Relaxed structures: Hf on AlGaAs2(001)

The contact is strained to fit the semiconductor's face, in one or more orientations, and the learned potential PET-MAD chose the terminations. DFT then relaxed each cell, with the semiconductor's middle held.

A periodic cell with two interfaces (Al24As55Ga25Hf77), relaxed in r2SCAN:
181
Lattice="8.0294 0 0 0 12.0441 0 4.4277 5.0266 41.3772" pbc="T T T"
As 2.007 0 0
As 6.022 0 0
As 2.007 4.015 0
As 6.022 4.015 0
As 2.007 8.029 0
As 6.022 8.029 0
Al 2.007 2.007 1.411
Al 6.022 2.007 1.411
Al 2.007 6.022 1.411
Al 6.022 6.022 1.411
Al 2.007 10.037 1.411
Al 6.022 10.037 1.411
As 4.015 2.007 2.822
As 8.029 2.007 2.822
As 4.015 6.022 2.822
As 8.029 6.022 2.822
As 4.015 10.037 2.822
As 8.029 10.037 2.822
Ga 4.015 4.015 4.245
Ga 8.029 4.015 4.245
Ga 4.015 8.029 4.245
Ga 8.029 8.029 4.245
Ga 4.015 12.044 4.245
Ga 8.029 12.044 4.245
As 6.018 12.013 5.631
As 2.009 12.161 5.628
As 2.004 4.01 5.717
As 6.028 4.017 5.685
As 2.007 8.044 5.666
As 6.016 7.953 5.676
Al 6.036 1.971 7.047
Al 5.895 9.983 7.018
Al 1.943 10.149 6.95
Al 2.067 6.034 7.116
Al 1.993 2.021 7.218
Al 6.145 5.983 7.186
As 7.938 10.322 8.256
As 3.864 9.986 8.428
As 4.086 1.851 8.484
As 7.931 2.071 8.65
As 4.081 5.929 8.573
As 8.185 6.175 8.624
Ga 3.791 8.033 9.944
Ga 8.591 8.667 9.856
Ga 7.394 12.019 9.998
Ga 3.912 11.724 10.107
Ga 7.764 3.644 10.63
As 6.1 8.722 10.676
Hf 5.393 1.982 10.751
Ga 5.408 4.92 10.823
Hf 2.592 5.428 10.797
As 2.559 2.709 11.195
Hf 7.704 6.482 11.258
Ga 1.279 10.908 11.453
Hf 1.922 8.223 12.191
Hf 6.113 10.882 12.46
Hf 8.146 13.182 12.615
Hf 5.024 7.344 12.652
Hf 3.101 12.622 12.685
Hf 4.195 3.859 13.125
Hf 9.054 4.004 13.063
As 7.539 8.617 13.255
As 6.619 5.193 13.391
As 3.795 9.803 13.381
As 5.57 13.491 13.453
As 2.729 6.106 13.634
Hf 9.103 10.608 14.356
Hf 8.226 6.764 15.021
Hf 9.519 13.603 15.308
Hf 7.13 3.412 15.384
Hf 6.02 9.141 15.372
Hf 3.119 8.107 15.467
Hf 3.915 11.384 15.529
Hf 6.853 12.226 15.535
Hf 5.059 5.777 15.552
Hf 4.311 2.407 15.743
Hf 2.293 4.563 15.821
Hf 9.045 8.44 17.614
Hf 9.7 11.579 17.631
Hf 8.228 5.04 17.906
Hf 6.199 7.376 17.872
Hf 3.204 6.333 17.99
Hf 3.988 9.478 17.96
Hf 6.837 10.423 18.018
Hf 7.635 13.895 17.966
Hf 5.358 3.969 18.075
Hf 4.719 12.678 18.051
Hf 2.488 2.734 18.156
Hf 8.069 6.99 20.298
Hf 8.754 10.104 20.313
Hf 5.153 5.891 20.42
Hf 6.532 12.247 20.427
Hf 7.362 3.623 20.486
Hf 2.262 4.764 20.483
Hf 2.894 7.995 20.518
Hf 5.798 9.059 20.491
Hf 3.573 11.163 20.468
Hf 9.453 13.291 20.492
Hf 4.402 14.482 20.585
Hf 7.535 13.731 22.847
Hf 10.38 2.897 22.949
Hf 5.445 4.078 22.925
Hf 8.449 5.255 22.863
Hf 6.242 7.287 22.921
Hf 9.103 8.395 22.919
Hf 6.945 10.503 22.946
Hf 4.652 12.548 22.887
Hf 3.301 6.223 22.981
Hf 3.986 9.399 23.016
Hf 9.811 11.556 22.95
Hf 4.297 14.372 25.188
Hf 7.468 3.653 25.285
Hf 5.104 5.903 25.426
Hf 6.526 12.424 25.4
Hf 5.893 9.074 25.507
Hf 10.317 4.652 25.633
Hf 8.07 6.831 25.551
Hf 8.811 10.176 25.606
Hf 3.643 11.18 25.563
Hf 9.519 13.293 25.572
Hf 2.932 7.951 25.656
Hf 5.29 3.849 27.448
Hf 7.586 13.987 27.735
Hf 6.116 7.251 27.886
Hf 6.877 10.743 27.857
Hf 4.696 12.816 27.877
Hf 8.213 4.977 28.044
Hf 8.991 8.343 28.026
Hf 4.131 9.462 28.017
Hf 3.259 6.087 28.113
Hf 9.867 11.607 28.166
Hf 10.516 14.991 28.218
As 5.774 5.373 29.716
As 6.504 9.003 29.888
As 6.733 12.65 29.87
As 10.456 9.21 30.069
As 9.954 5.017 30.223
As 11.117 13.116 30.161
Hf 5.283 14.891 30.255
Al 8.12 15.115 30.278
Al 6.323 7.08 31.381
Al 10.361 7.147 31.45
Al 6.537 10.882 31.478
Al 10.55 11.122 31.547
Al 10.587 15.088 31.703
As 8.342 7.037 32.82
As 4.363 7.08 32.848
As 8.416 14.988 32.787
As 4.534 11.042 32.9
As 8.509 11.014 32.903
As 4.678 15.121 32.882
Ga 8.442 5.002 34.204
Ga 4.443 5.07 34.289
Ga 4.428 9.047 34.316
Ga 8.436 9.006 34.309
Ga 8.437 13.025 34.28
Ga 4.462 13.092 34.275
As 6.462 5.031 35.691
As 10.437 5.025 35.675
As 6.435 9.038 35.722
As 10.446 9.033 35.716
As 6.447 13.062 35.715
As 10.464 13.058 35.686
Al 6.435 7.034 37.122
Al 10.45 7.034 37.122
Al 6.435 11.049 37.122
Al 10.45 11.049 37.122
Al 6.435 15.063 37.122
Al 10.45 15.063 37.122
As 4.428 7.034 38.533
As 8.442 7.034 38.533
As 4.428 11.049 38.533
As 8.442 11.049 38.533
As 4.428 15.063 38.533
As 8.442 15.063 38.533
Ga 4.428 5.027 39.955
Ga 8.442 5.027 39.955
Ga 4.428 9.041 39.955
Ga 8.442 9.041 39.955
Ga 4.428 13.056 39.955
Ga 8.442 13.056 39.955

A periodic cell with two interfaces (Al20As46Ga20Hf54), relaxed in r2SCAN:
140
Lattice="4.0147 4.0147 0 -12.0441 8.0294 0 2.142 -2.7556 38.2624" pbc="T T T"
As -6.022 4.015 0
As -2.007 4.015 0
As 2.007 4.015 0
As -10.037 8.029 0
As -6.022 8.029 0
Al -2.007 2.007 1.411
Al 2.007 2.007 1.411
Al -6.022 6.022 1.411
Al -2.007 6.022 1.411
Al -6.022 10.037 1.411
As 0 2.007 2.822
As -8.029 6.022 2.822
As -4.015 6.022 2.822
As 0 6.022 2.822
As -8.029 10.037 2.822
Ga 0 0 4.245
Ga -4.015 4.015 4.245
Ga 0 4.015 4.245
Ga -8.029 8.029 4.245
Ga -4.015 8.029 4.245
As -6.006 3.966 5.639
As -2.002 4.021 5.643
As 1.984 4.041 5.684
As -10.043 8.027 5.679
As -6.018 8.059 5.703
Al -6.003 5.971 7.007
Al 2.014 2.019 7.066
Al -2.01 2.058 7.064
Al -2.004 5.989 7.067
Al -6.034 10.081 7.179
As -7.941 5.75 8.413
As -0.002 2.087 8.501
As -4.006 5.835 8.489
As -8.114 10.092 8.516
As -0.024 6.174 8.583
Ga -4.186 7.796 9.917
Ga 0.491 4.09 10.016
Ga -0.536 0.096 10.057
Ga -4.603 4.216 10.273
Hf -1.958 2.533 10.424
Ga -7.168 6.974 10.391
Hf -1.911 5.647 10.608
As -9.888 7.101 10.975
Hf -8.5 9.479 11.082
Hf -5.814 8.658 12.076
Hf -2.838 8.121 12.305
Hf 0.804 0.347 12.818
Hf -3.663 3.808 12.751
Hf 0.338 4.509 12.769
As -1.312 2.146 13.018
As 2.339 2.792 12.999
Hf -8.104 6.939 13.173
As -5.281 6.339 13.447
As -1.794 5.892 13.46
Hf -8.035 9.561 14.602
Hf -4.761 8.748 15.008
Hf 0.697 2.489 15.14
Hf -5.719 4.224 15.104
Hf -2.219 3.315 15.216
Hf -1.148 0.36 15.542
Hf -10.024 7.538 15.639
Hf -3.504 6.027 15.705
Hf -0.361 5.434 15.8
Hf -6.919 6.938 15.989
Hf 2.614 1.901 17.481
Hf -0.815 2.904 17.678
Hf -7.261 4.426 17.7
Hf -6.424 9.329 17.726
Hf -3.977 3.686 17.824
Hf 1.345 4.703 18.448
Hf 0.39 0.133 18.453
Hf -2.007 5.753 18.621
Hf -5.271 6.484 18.565
Hf -8.371 7.149 18.693
Hf 3.931 1.678 20.202
Hf -2.241 3.226 20.269
Hf 0.892 2.422 20.497
Hf -5.708 4.233 20.6
Hf -4.726 8.701 20.65
Hf -0.294 5.348 21.126
Hf 1.956 -0.447 21.192
Hf -1.18 0.447 21.406
Hf -3.394 5.909 21.425
Hf -7.061 7.023 21.546
Hf 2.833 1.862 22.879
Hf -0.992 2.979 22.872
Hf -3.985 3.32 23.362
Hf -6.244 9.53 23.425
Hf -7.087 4.43 23.456
Hf -5.185 6.55 23.935
Hf 0.474 0.704 24.244
Hf -2.236 5.494 24.203
Hf 1.357 4.166 24.255
Hf -8.025 7.425 24.455
As 1.806 -0.954 25.849
Hf 3.375 1.974 25.776
Hf -1.63 3.056 25.823
As -0.1 5.757 25.776
As -3.429 6.953 26.053
Hf -4.678 4.314 26.204
As -6.798 5.9 26.199
Hf -5.504 8.617 26.315
As 0.874 2.363 26.595
As -1.115 0.523 26.66
Hf -2.085 5.394 27.812
Al -8.134 8.146 27.867
Al -3.814 2.863 28.449
Al 4.006 2.93 28.413
Al 0.176 3.909 28.524
Al -4.78 5.953 28.861
As -5.903 8.124 28.939
As 2.123 -0.505 29.562
As -2.571 7.046 29.78
As -1.837 3.214 29.864
As 2.108 3.353 29.917
Ga -5.875 5.152 31.003
Ga -5.828 9.496 30.995
Ga 2.114 1.305 31.196
Ga -1.839 1.244 31.338
Ga -1.984 5.213 31.282
As 4.205 1.274 32.523
As -7.873 5.296 32.498
As 0.093 5.29 32.614
As 0.173 1.264 32.669
As -3.982 5.235 32.667
Al 0.135 -0.748 34.007
Al -3.88 3.266 34.007
Al 0.135 3.266 34.007
Al -7.895 7.281 34.007
Al -3.88 7.281 34.007
As 2.142 -0.748 35.418
As -5.887 3.266 35.418
As -1.873 3.266 35.418
As 2.142 3.266 35.418
As -5.887 7.281 35.418
Ga -1.873 1.259 36.84
Ga 2.142 1.259 36.84
Ga -5.887 5.274 36.84
Ga -1.873 5.274 36.84
Ga -5.887 9.289 36.84

A periodic cell with two interfaces (Al16As36Ga15Hf34), relaxed in r2SCAN:
101
Lattice="4.0147 4.0147 0 -8.0294 8.0294 0 3.7431 -4.0267 34.5539" pbc="T T T"
As -2.007 4.015 0
As 2.007 4.015 0
As -6.022 8.029 0
As -2.007 8.029 0
Al -2.007 2.007 1.411
Al 2.007 2.007 1.411
Al -6.022 6.022 1.411
Al -2.007 6.022 1.411
As 0 2.007 2.822
As -4.015 6.022 2.822
As 0 6.022 2.822
As -4.015 10.037 2.822
Ga 0 0 4.245
Ga -4.015 4.015 4.245
Ga 0 4.015 4.245
Ga -4.015 8.029 4.245
As -2.002 4.076 5.63
As -6.015 7.967 5.648
As 2.003 4.016 5.672
As -2.021 8.04 5.728
Al 1.966 1.926 7.015
Al -2.009 2.095 7.01
Al -2.01 6.011 7.14
Al -6.037 6.042 7.177
As -0.037 2.068 8.474
As 3.863 2.329 8.542
As 0.08 5.897 8.452
As -3.991 5.853 8.591
Hf 1.657 3.927 9.449
Ga -4.129 8.081 9.503
Ga 0.592 6.489 10.731
Ga -0.323 1.241 10.785
As -5.749 7.533 11.323
Hf 3.787 2.351 11.394
Hf -3.903 5.324 11.385
As -2.399 8.272 11.389
As 1.323 3.172 11.985
As -1.577 4.36 12.069
Hf 2.015 5.751 12.974
Hf -1.076 6.775 13.164
Hf 0.972 0.763 13.285
Hf -4.058 7.692 13.461
Hf -2.172 9.84 13.924
Hf 2.893 2.925 14.324
Hf -3.16 4.869 14.3
Hf -0.067 3.901 14.351
Hf 2.38 0.404 15.937
Hf 0.554 6.359 15.945
Hf -2.416 7.365 15.95
Hf -0.532 1.389 15.964
Hf -4.67 5.512 16.792
Hf 4.409 2.426 16.901
Hf -1.52 4.393 17.018
Hf 1.44 3.456 17.185
Hf 3.918 -0.139 18.459
Hf -0.842 6.956 18.543
Hf 1.103 0.819 18.789
Hf -1.793 2.035 18.992
Hf -3.079 5.194 19.492
Hf -2.056 9.577 19.582
Hf 3.194 2.81 19.938
Hf -0.248 4.45 19.993
Hf 2.731 -0.049 21.249
As 2.073 4.738 21.457
Hf -1.717 6.911 21.633
Hf 0.513 2.049 21.67
Hf -2.465 3.43 22.019
As -4.138 5.607 21.965
As 4.884 1.272 22.076
Hf 3.377 3.082 23.108
Hf 0.075 4.867 23.278
As 1.608 0.437 23.623
Al -0.708 7.66 24.054
Al -2.456 5.487 24.274
Hf 4.127 0.017 24.45
Al -1.907 2.526 24.524
Al 1.205 2.594 24.798
As -4.652 5.645 25.542
As 3.607 2.363 25.68
As -0.273 5.812 25.939
As -0.466 2.043 26.386
Ga 3.837 -0.032 27.217
Ga -0.312 7.969 27.363
Ga 3.787 3.944 27.538
Ga -0.313 4.055 27.664
As 1.849 -0.026 28.825
As 5.74 -0.013 28.852
As -2.38 4.021 28.917
As 1.762 3.999 28.941
Al 1.736 1.995 30.298
Al 5.75 1.995 30.298
Al -2.279 6.01 30.298
Al 1.736 6.01 30.298
As 3.743 -2.019 31.71
As -0.272 1.995 31.71
As 3.743 1.995 31.71
As -0.272 6.01 31.71
Ga 3.743 -0.012 33.132
Ga -0.272 4.003 33.132
Ga 3.743 4.003 33.132
Ga -0.272 8.017 33.132

A periodic cell with two interfaces (Al24As55Ga24Hf65), relaxed in r2SCAN:
168
Lattice="8.0294 0 0 0 12.0441 0 1.9192 0.8415 38.173" pbc="T T T"
As 2.007 0 0
As 6.022 0 0
As 2.007 4.015 0
As 6.022 4.015 0
As 2.007 8.029 0
As 6.022 8.029 0
Al 2.007 2.007 1.411
Al 6.022 2.007 1.411
Al 2.007 6.022 1.411
Al 6.022 6.022 1.411
Al 2.007 10.037 1.411
Al 6.022 10.037 1.411
As 4.015 2.007 2.822
As 8.029 2.007 2.822
As 4.015 6.022 2.822
As 8.029 6.022 2.822
As 4.015 10.037 2.822
As 8.029 10.037 2.822
Ga 4.015 4.015 4.245
Ga 8.029 4.015 4.245
Ga 4.015 8.029 4.245
Ga 8.029 8.029 4.245
Ga 4.015 12.044 4.245
Ga 8.029 12.044 4.245
As 2.028 4.041 5.644
As 2.023 7.96 5.641
As 5.987 4.01 5.712
As 5.994 8.008 5.676
As 2.042 12.064 5.701
As 6.009 12.079 5.662
Al 1.965 9.958 6.984
Al 6.072 10.055 7.017
Al 2.04 2.105 7.075
Al 2.034 5.989 7.123
Al 5.841 6.02 7.143
Al 6.035 1.993 7.165
As 7.958 6.05 8.254
As 4.046 9.969 8.469
As 8.042 10.286 8.478
As 8.083 1.892 8.554
As 4.008 2.113 8.737
As 3.872 5.89 8.799
Hf 2.242 12.019 9.012
Ga 0.557 8.086 9.413
Ga 8.286 4.059 9.704
Ga 5.149 12.148 9.689
Ga 3.072 8.033 9.829
Ga 2.677 4.144 10.529
Hf 7.693 12.204 10.732
As 6.852 7.818 11.205
Hf 4.714 9.85 11.267
As 2.028 11.037 11.503
Hf 3.02 1.552 11.635
Hf 4.631 6.547 11.687
As 5.295 4.005 11.959
Hf 7.656 5.143 12.11
As 8.432 2.307 12.154
Hf 1.424 8.515 12.194
As 2.123 6.062 12.384
Ga 7.233 10.277 12.585
As 4.946 12.174 12.755
Hf 3.204 4.037 13.607
Hf 6.194 2.215 13.665
Hf 6.32 8.055 13.916
Hf 0.906 12.151 13.895
Hf 3.358 10.304 13.979
Hf 5.887 5.22 14.614
Hf 3.478 7.242 14.6
Hf 8.7 6.235 14.698
Hf 8.761 3.155 14.816
Hf 3.499 1.198 14.968
Hf 8.771 9.267 15.027
Hf 6.147 11.212 14.957
Hf 4.954 3.175 16.634
Hf 2.442 4.977 16.568
Hf 7.485 1.223 16.669
Hf 4.775 9.231 16.691
Hf 2.108 11.216 16.818
Hf 7.421 7.489 17.054
Hf 7.654 4.206 17.417
Hf 2.264 7.982 17.413
Hf 4.909 6.195 17.479
Hf 2.153 2.154 17.641
Hf 7.339 10.448 17.663
Hf 4.774 12.295 17.667
Hf 3.634 4.135 19.397
Hf 0.992 6.028 19.395
Hf 6.29 2.312 19.486
Hf 6.008 8.517 19.519
Hf 3.411 10.261 19.481
Hf 8.794 12.266 19.594
Hf 8.852 9.107 19.909
Hf 6.209 5.274 20.138
Hf 3.581 7.1 20.245
Hf 3.503 1.202 20.376
Hf 5.972 11.485 20.42
Hf 1.031 3.147 20.52
Hf 7.59 7.208 21.751
Hf 4.789 3.301 22.125
Hf 4.659 9.562 22.227
Hf 7.595 1.174 22.346
Hf 2.226 11.463 22.439
Hf 2.342 5.201 22.507
Hf 2.103 8.298 22.542
Hf 7.602 10.053 22.587
Hf 7.497 4.337 22.871
Hf 4.917 6.592 22.975
Hf 1.776 2.489 23.747
Hf 5.122 12.379 23.66
As 2.734 6.78 24.787
Hf 8.012 7.777 24.767
As 5.955 9.937 24.863
Hf 4.133 4.113 24.989
As 6.484 5.528 25.045
Hf 3.07 9.656 24.972
Hf 8.188 11.629 25.085
As 2.827 12.322 25.094
Hf 6.944 2.566 25.305
Hf 9.087 4.774 25.815
Hf 4.943 7.665 26.115
Hf 5.084 11.841 26.711
As 8.987 9.28 26.809
Hf 2.028 2.03 26.901
As 7.538 0.93 27.342
As 3.272 4.728 27.421
Al 4.846 2.528 27.477
Hf 5.942 5.182 27.581
Al 8.358 6.87 27.827
Al 3.382 9.632 27.835
Al 8.008 3.389 28.23
Al 8.013 10.833 28.436
Al 3.949 7.048 28.64
As 5.768 10.869 29.418
As 2.072 2.765 29.565
As 6.007 2.992 29.657
As 6.213 6.883 29.71
As 2.062 10.84 29.683
As 1.839 6.914 29.804
Ga 5.983 0.81 30.971
Ga 1.923 4.78 31.004
Ga 5.835 8.967 31.01
Ga 1.99 0.845 31.076
Ga 5.955 4.901 31.181
Ga 1.819 8.921 31.177
As 3.998 0.849 32.486
As 7.968 0.827 32.469
As 7.997 4.834 32.523
As 3.896 4.864 32.502
As 3.885 8.868 32.513
As 7.823 8.895 32.519
Al 3.926 2.849 33.917
Al 7.941 2.849 33.917
Al 3.926 6.863 33.917
Al 7.941 6.863 33.917
Al 3.926 10.878 33.917
Al 7.941 10.878 33.917
As 1.919 2.849 35.329
As 5.934 2.849 35.329
As 1.919 6.863 35.329
As 5.934 6.863 35.329
As 1.919 10.878 35.329
As 5.934 10.878 35.329
Ga 1.919 0.841 36.751
Ga 5.934 0.842 36.751
Ga 1.919 4.856 36.751
Ga 5.934 4.856 36.751
Ga 1.919 8.871 36.751
Ga 5.934 8.871 36.751
